Relaxed structures: Rb3Y2P3

In Rb3Y2P3, every Y atom was replaced by La or Lu. Each began in the structure of Rb3Y2P3, and the atoms and the lattice relaxed within its symmetry.

Rb3La2P3 (R-3m), held on the lattice of Rb3Y2P3, relaxed in PBEsol (VASP):
{"group": "R-3m", "cell": {"a": 8.806, "c": 14.87}, "sites": [["La", "6c", 0, 0, 0.1049], ["P", "9d", 0, 0.5, 0.5], ["Rb", "9e", 0, 0.5, 0]]}
